Relaxed surfaces of ZrWGe4 (P6422)

Miller indices refer to the conventional cell with roughly a = 5.0 Å, c = 13.6 Å. A slab's termination, or an adsorbate's site, needn't be the most stable one. Unless it was free, the lattice is the bulk crystal's, which may come from another functional.

A (10-13) slab (96 Ge, 24 W and 24 Zr atoms), relaxed in r2SCAN:
144
Lattice="5.0073 0 0 0 37.6416 0 0 0 27.5348" pbc="T T F"
Ge 0.356 8.652 6.82
Zr 1.471 11.177 7.542
W 2.735 8.251 7.88
Ge 2.597 17.065 7.895
Ge 1.113 13.792 8.001
Ge 1.084 19.145 7.987
Ge 0.019 35.934 8.002
Ge 3.568 0.39 8.133
Zr 0.209 6.365 8.235
Ge 3.812 32.676 8.162
Ge 3.977 10.408 8.344
Ge 1.696 25.257 8.307
Ge 4.071 3.887 8.467
Ge 1.588 22.858 8.51
Ge 1.171 29.376 8.62
Zr 0.02 16.1 8.918
Zr 2.47 35.021 9.037
Ge 3.779 21.793 9.063
W 3.726 19.17 9.241
Ge 4.097 25.514 9.172
W 3.801 12.862 9.259
W 1.183 0.391 9.378
Ge 2.681 6.094 9.408
W 1.21 31.859 9.373
Ge 1.276 3.048 9.464
Ge 1.214 9.24 9.635
Ge 3.774 28.254 9.586
Ge 2.558 15.08 9.836
Ge 3.743 30.799 9.893
Ge 4.992 34.045 9.996
Ge 1.296 11.898 10.103
Ge 1.398 18.092 10.237
Zr 1.269 20.823 10.417
Zr 1.306 27.132 10.4
Ge 3.854 36.968 10.39
Zr 3.735 2.033 10.583
Zr 3.828 8.304 10.584
W 5.002 5.185 10.822
W 2.569 24.001 10.774
Ge 3.843 10.941 11.131
Ge 3.798 17.179 11.085
Ge 0.07 14.06 11.196
Ge 1.27 29.769 11.167
Ge 1.26 36.067 11.233
Ge 4.957 23.039 11.32
Ge 2.549 32.947 11.272
Ge 2.475 4.196 11.618
Ge 3.851 26.209 11.642
Ge 1.394 7.277 11.674
Ge 3.749 19.886 11.654
Ge 1.216 1.076 11.829
W 1.33 16.186 12.144
Zr 2.576 13.094 12.175
Zr 0.017 31.921 12.178
W 1.339 9.957 12.271
W 3.789 28.809 12.253
W 3.793 35.047 12.293
Ge 2.48 21.978 12.571
Ge 1.175 25.186 12.592
Ge 1.323 18.915 12.687
Ge 4.973 3.161 12.76
Ge 3.712 6.358 12.783
Ge 3.807 0.12 12.864
Ge 1.28 27.784 13.136
Ge 3.819 8.974 13.23
Ge 0.056 12.136 13.165
Ge 3.814 15.237 13.239
Ge 2.526 30.976 13.177
Ge 1.272 34.045 13.288
Zr 3.735 24.152 13.628
Zr 3.77 17.891 13.728
W 4.976 21.008 13.683
Zr 1.267 5.321 13.807
W 2.472 2.204 13.852
Zr 1.231 36.701 13.906
Ge 3.775 26.809 14.247
Ge 1.31 7.975 14.296
Ge 1.315 14.238 14.304
Ge 2.559 11.076 14.37
Ge 0.022 29.878 14.358
Ge 3.784 33.069 14.398
Ge 1.303 23.092 14.671
Ge 3.826 4.297 14.848
Ge 1.209 16.854 14.752
Ge 2.469 20.05 14.775
Ge 3.679 35.667 14.943
Ge 4.984 1.233 14.964
W 1.29 25.806 15.242
W 3.842 13.255 15.264
W 1.285 32.044 15.281
W 3.833 7.025 15.391
Zr 0.072 10.118 15.36
Zr 2.521 28.932 15.357
Ge 3.72 22.136 15.706
Ge 1.246 3.326 15.881
Ge 3.898 15.935 15.86
Ge 4.979 19.015 15.917
Ge 1.348 34.645 15.893
Ge 2.454 0.173 16.215
Ge 2.574 9.152 16.339
Ge 3.764 24.786 16.301
Ge 0.045 27.906 16.263
Ge 1.294 6.033 16.45
Ge 1.34 12.27 16.403
Ge 3.774 31.085 16.368
W 2.498 18.027 16.713
W 0.065 36.852 16.761
Zr 1.325 14.908 16.95
Zr 1.231 21.178 16.952
Zr 3.773 2.389 17.118
Ge 1.35 23.886 17.145
Zr 3.81 33.721 17.134
Ge 3.902 5.12 17.297
Ge 3.8 11.314 17.432
Ge 2.488 26.808 17.539
Ge 1.24 30.055 17.642
Ge 0.054 8.132 17.699
Ge 3.718 13.972 17.9
Ge 1.27 32.599 17.949
Ge 0.177 17.118 18.126
Ge 3.78 20.164 18.071
W 3.687 22.821 18.157
W 3.714 28.994 18.161
W 1.222 4.042 18.294
W 1.298 10.35 18.276
Ge 1.593 35.34 18.362
Ge 1.276 1.419 18.471
Zr 4.973 25.833 18.498
Zr 2.524 7.112 18.617
Ge 3.675 31.478 18.915
Ge 4.092 0.353 19.024
Ge 1.568 19.325 19.068
Ge 1.473 12.804 19.191
Ge 4.2 35.597 19.228
Zr 2.713 16.847 19.3
Ge 1.064 22.821 19.401
Ge 1.308 28.178 19.373
Ge 3.588 4.067 19.548
Ge 3.617 9.42 19.534
Ge 2.523 24.919 19.533
Ge 0.093 6.147 19.639
W 0.231 14.961 19.655
Zr 3.975 12.035 19.993
Ge 2.86 14.56 20.714
